Relaxed surfaces of RuIr2Sn7 (I4/mmm)

Miller indices refer to the conventional cell with roughly a = 9.4 Å, c = 9.4 Å. A slab's termination, or an adsorbate's site, needn't be the most stable one. Unless it was free, the lattice is the bulk crystal's, which may come from another functional.

A (211) slab (12 Ir, 6 Ru and 42 Sn atoms), relaxed in r2SCAN:
60
Lattice="8.1504 0 0 -0.0722 13.2946 0 0 0 25.9353" pbc="T T F"
Sn 3.073 0.106 7.292
Sn 1.25 10.205 7.342
Sn 4.05 4.882 8.216
Sn 4.115 8.513 8.218
Sn 0.833 6.68 8.311
Sn 6.259 11.325 8.38
Sn 6.271 2.057 8.484
Ir 6.021 6.678 8.606
Ru 3.551 11.135 8.598
Ir 3.642 2.258 8.734
Sn 7.291 4.558 9.705
Sn 7.257 8.819 9.691
Ru 1.847 9.027 9.737
Ir 1.895 4.388 9.785
Ir 7.271 0.04 9.931
Sn 1.271 1.726 9.86
Sn 4.486 13.28 9.859
Sn 1.308 11.746 10.05
Sn 2.553 6.728 10.923
Sn 4.05 10.032 11.026
Sn 4.117 3.353 11.113
Sn 5.411 6.657 11.148
Sn 6.839 1.74 12.031
Sn 6.775 11.658 12.027
Sn 0.876 8.888 12.247
Ir 0.874 0.047 12.29
Ru 6.312 4.405 12.334
Sn 0.879 4.516 12.281
Ir 6.282 8.982 12.344
Sn 3.591 0.08 12.459
Sn 7.324 6.671 13.477
Ru 4.604 2.346 13.601
Ir 1.891 6.704 13.645
Ir 4.561 11.063 13.591
Sn 1.886 2.235 13.654
Sn 1.817 11.158 13.688
Sn 4.076 5.011 13.904
Sn 4.069 8.388 13.908
Sn 5.504 0.094 14.788
Sn 6.799 3.398 14.823
Sn 6.794 10.014 14.909
Sn 0.212 0.023 15.012
Sn 1.385 8.3 15.885
Ir 3.644 6.711 16.004
Sn 1.494 5.025 16.075
Sn 6.357 6.765 16.076
Sn 3.625 2.193 16.23
Ir 0.869 2.363 16.15
Ru 0.846 11.019 16.198
Sn 3.586 11.227 16.244
Ir 7.273 4.493 17.202
Ir 4.894 0.073 17.329
Ru 7.292 8.911 17.338
Sn 4.644 4.694 17.451
Sn 1.932 0.071 17.624
Sn 4.585 8.721 17.556
Sn 6.865 1.869 17.719
Sn 6.728 11.533 17.718
Sn 7.842 6.645 18.643
Sn 1.443 9.84 18.593

A (211) slab (12 Ir, 6 Ru and 42 Sn atoms), relaxed in r2SCAN with the first 20 atoms held:
60
Lattice="8.1504 0 0 -0.0722 13.2946 0 0 0 25.0133" pbc="T T F"
Sn 4.104 3.368 11.088
Sn 2.663 6.712 11.06
Sn 5.488 6.671 11.084
Sn 4.046 10.015 11.056
Sn 6.811 1.724 12.042
Sn 6.768 11.681 12.034
Ir 0.891 0.049 12.277
Sn 0.881 4.518 12.333
Sn 0.891 8.875 12.309
Sn 3.656 0.07 12.409
Ru 6.304 4.417 12.391
Ir 6.277 8.979 12.393
Ru 4.612 2.334 13.599
Sn 7.26 6.681 13.582
Ir 4.567 11.066 13.598
Sn 1.884 2.233 13.658
Ir 1.874 6.702 13.713
Sn 1.802 11.17 13.682
Sn 4.104 5.027 13.949
Sn 4.075 8.365 13.957
Sn 8.012 0.07 7.178
Sn 1.52 3.35 7.232
Sn 1.463 10.014 7.248
Sn 2.93 0.04 7.292
Sn 4.174 4.91 8.241
Sn 6.204 11.27 8.244
Sn 6.268 2.12 8.261
Sn 4.162 8.484 8.264
Sn 0.815 6.702 8.392
Ir 6.127 6.697 8.588
Ru 3.548 11.11 8.627
Ir 3.609 2.252 8.669
Sn 7.292 4.493 9.743
Sn 7.292 8.898 9.724
Sn 4.629 0.007 9.801
Ir 1.897 4.4 9.784
Ru 1.871 8.966 9.771
Ir 7.329 0.049 9.936
Sn 1.309 11.675 10.047
Sn 1.354 1.687 10.067
Sn 5.438 0.083 14.825
Sn 6.804 3.343 14.808
Sn 0.157 0.037 14.943
Sn 6.784 10.051 14.859
Sn 1.466 5.058 16.097
Ir 3.668 6.712 16.062
Sn 1.458 8.37 16.108
Ir 0.857 2.338 16.152
Ru 0.812 11.075 16.173
Sn 3.605 2.232 16.259
Sn 3.541 11.199 16.26
Sn 6.565 6.743 16.443
Ir 7.237 4.323 17.129
Ru 7.253 9.143 17.197
Ir 4.824 0.07 17.358
Sn 1.865 0.063 17.495
Sn 4.659 4.695 17.479
Sn 4.668 8.75 17.456
Sn 6.738 11.66 17.749
Sn 6.825 1.795 17.768

A (111) slab (16 Ir, 8 Ru and 56 Sn atoms), relaxed in r2SCAN:
80
Lattice="13.2948 0 0 6.6031 11.539 0 0 0 25.1793" pbc="T T F"
Sn 0.082 0.047 7.218
Sn 13.341 5.408 8.066
Sn 11.32 8.893 8.066
Sn 15.373 8.915 8.099
Ru 2.471 1.433 8.203
Ir 11.001 1.421 8.285
Ir 6.697 8.842 8.285
Sn 5.04 0.846 8.533
Sn 8.402 0.845 8.545
Sn 3.238 3.954 8.533
Sn 4.906 6.873 8.545
Sn 10.222 3.961 8.554
Sn 8.515 6.904 8.554
Sn 13.391 2.556 8.877
Sn 17.826 10.337 8.916
Sn 8.87 10.353 8.877
Ru 11.109 6.442 9.09
Ir 15.576 6.455 9.136
Ir 13.339 10.313 9.136
Sn 6.731 3.903 9.588
Sn 13.31 7.719 9.957
Ir 6.732 1.237 10.745
Ir 4.417 5.229 10.745
Ru 9.011 5.226 10.714
Sn 2.292 1.329 10.789
Sn 11.181 1.305 10.884
Sn 6.686 9.056 10.884
Sn 11.704 4.866 11.23
Sn 10.036 7.741 11.23
Sn 15.025 4.85 11.251
Sn 16.684 7.774 11.253
Sn 11.672 10.632 11.251
Sn 15.034 10.62 11.253
Sn 8.818 2.711 11.635
Sn 6.733 6.307 11.635
Sn 4.635 2.688 11.696
Ir 13.387 2.709 11.713
Ir 9 10.274 11.713
Ru 17.713 10.272 11.725
Sn 0.094 0.055 12.465
Sn 13.377 7.758 12.714
Sn 6.739 1.505 13.544
Sn 4.654 5.101 13.544
Sn 8.837 5.124 13.483
Ir 13.379 5.104 13.466
Ir 11.075 9.078 13.466
Ru 15.657 9.079 13.454
Sn 10.082 0.038 13.926
Sn 3.436 0.071 13.949
Sn 1.768 2.947 13.949
Sn 11.742 2.962 13.928
Sn 5.041 8.732 13.926
Sn 8.403 8.72 13.928
Sn 15.585 6.507 14.296
Sn 13.388 10.295 14.296
Ir 9.055 2.584 14.434
Sn 11.179 6.483 14.391
Ir 6.74 6.576 14.434
Ru 4.46 2.587 14.465
Sn 0.162 0.094 15.222
Sn 6.741 3.909 15.591
Ir 11.191 1.357 16.043
Ir 6.736 9.039 16.043
Ru 2.363 1.37 16.09
Sn 13.375 5.256 16.302
Sn 11.205 8.998 16.302
Sn 15.544 9.014 16.263
Sn 4.957 0.908 16.625
Sn 8.566 0.94 16.635
Sn 3.25 3.851 16.625
Sn 10.234 3.859 16.646
Sn 5.07 6.968 16.635
Sn 8.432 6.966 16.646
Ir 15.766 6.391 16.894
Ir 13.378 10.509 16.894
Ru 11.001 6.38 16.977
Sn 13.425 2.404 17.113
Sn 17.997 10.437 17.08
Sn 8.755 10.458 17.113
Sn 13.39 7.765 17.962

A (112) slab (12 Ir, 6 Ru and 42 Sn atoms), relaxed in r2SCAN:
60
Lattice="8.1504 0 0 0 13.339 0 0 0 25.9678" pbc="T T F"
Sn 2.951 0.083 7.334
Sn 1.251 10.231 7.365
Sn 4.083 8.496 8.226
Sn 4.003 4.88 8.254
Sn 0.773 6.658 8.338
Sn 6.192 1.988 8.496
Sn 6.244 11.359 8.45
Ru 5.987 6.669 8.552
Ir 3.533 11.156 8.675
Ir 3.558 2.241 8.764
Sn 7.212 4.529 9.676
Sn 7.19 8.807 9.687
Ir 1.82 4.371 9.802
Ir 1.809 9.022 9.769
Sn 1.163 1.709 9.859
Sn 4.496 13.334 9.913
Ru 7.191 0.012 9.958
Sn 1.263 11.771 10.106
Sn 2.495 6.693 10.986
Sn 4.012 3.326 11.132
Sn 5.368 6.662 11.079
Sn 4.008 10.019 11.088
Sn 6.75 1.679 12.037
Sn 6.719 11.661 12.038
Ir 6.217 4.373 12.333
Sn 0.818 4.504 12.3
Sn 0.807 8.85 12.297
Ru 0.748 13.335 12.316
Ir 6.216 8.962 12.354
Sn 3.443 0.007 12.48
Sn 7.256 6.663 13.488
Ir 4.482 2.297 13.634
Ir 4.483 11.046 13.614
Sn 1.73 2.166 13.668
Ru 1.8 6.674 13.652
Sn 1.741 11.158 13.67
Sn 3.948 4.99 13.931
Sn 3.98 8.348 13.93
Sn 6.687 3.343 14.836
Sn 5.331 0.007 14.889
Sn 6.691 9.989 14.88
Sn 0.053 13.316 14.982
Sn 1.286 8.237 15.862
Ru 3.508 6.658 16.01
Sn 1.385 4.96 16.108
Sn 6.203 6.675 16.055
Ir 0.728 2.299 16.166
Ir 0.74 10.987 16.198
Sn 3.487 2.14 16.292
Sn 3.508 11.202 16.281
Ir 7.141 4.429 17.203
Ir 7.165 8.852 17.293
Ru 4.712 0.001 17.416
Sn 4.507 4.682 17.472
Sn 4.455 8.649 17.518
Sn 1.775 0.012 17.629
Sn 6.696 1.79 17.714
Sn 6.616 11.512 17.741
Sn 7.747 6.586 18.634
Sn 1.297 9.777 18.603

A (110) slab (16 Ir, 8 Ru and 56 Sn atoms), relaxed in r2SCAN:
80
Lattice="9.3695 0 0 0 13.339 0 0 0 27.759" pbc="T T F"
Sn 2.342 3.335 7.342
Sn 2.342 10.004 7.342
Sn 6.112 0 8.129
Sn 7.942 6.669 8.129
Sn 3.013 0 8.371
Ir 4.465 2.29 8.408
Ir 0.22 4.379 8.408
Sn 1.671 6.669 8.371
Ir 0.22 8.959 8.408
Ir 4.465 11.049 8.408
Sn 9.263 1.742 8.975
Sn 4.791 4.927 8.975
Sn 4.791 8.412 8.975
Sn 9.263 11.597 8.975
Sn 6.213 2.132 10.448
Sn 7.841 4.537 10.448
Sn 7.841 8.802 10.448
Sn 6.213 11.206 10.448
Ru 1.417 0 10.563
Ru 7.887 0 10.56
Sn 3.073 2.136 10.64
Sn 1.612 4.534 10.64
Ru 3.268 6.669 10.563
Ru 6.167 6.669 10.56
Sn 1.612 8.805 10.64
Sn 3.073 11.203 10.64
Sn 9.337 1.652 12.206
Sn 4.717 5.018 12.206
Sn 4.717 8.321 12.206
Sn 9.337 11.687 12.206
Sn 6.215 0 12.671
Sn 7.839 6.669 12.671
Sn 3.109 0 12.758
Ir 4.696 2.284 12.838
Ir 9.358 4.385 12.838
Sn 1.576 6.669 12.758
Ir 9.358 8.954 12.838
Ir 4.696 11.055 12.838
Sn 7.027 3.335 13.839
Sn 7.027 10.004 13.839
Sn 2.342 3.335 13.92
Sn 2.342 10.004 13.92
Ir 0.012 2.284 14.921
Ir 4.673 4.385 14.921
Ir 4.673 8.954 14.921
Ir 0.012 11.055 14.921
Sn 7.794 0 15.001
Sn 6.26 6.669 15.001
Sn 1.53 0 15.088
Sn 3.155 6.669 15.088
Sn 4.652 1.652 15.553
Sn 0.032 5.018 15.553
Sn 0.032 8.321 15.553
Sn 4.652 11.687 15.553
Sn 7.757 2.136 17.119
Sn 6.297 4.534 17.119
Sn 6.297 8.805 17.119
Sn 7.757 11.203 17.119
Ru 3.202 0 17.199
Ru 6.102 0 17.196
Ru 1.483 6.669 17.199
Ru 7.952 6.669 17.196
Sn 1.529 2.132 17.311
Sn 3.156 4.537 17.311
Sn 3.156 8.802 17.311
Sn 1.529 11.206 17.311
Sn 4.579 1.742 18.784
Sn 0.106 4.927 18.784
Sn 0.106 8.412 18.784
Sn 4.579 11.597 18.784
Sn 7.698 0 19.388
Ir 9.15 2.29 19.351
Ir 4.904 4.379 19.351
Sn 6.356 6.669 19.388
Ir 4.904 8.959 19.351
Ir 9.15 11.049 19.351
Sn 1.427 0 19.63
Sn 3.258 6.669 19.63
Sn 7.027 3.335 20.417
Sn 7.027 10.004 20.417
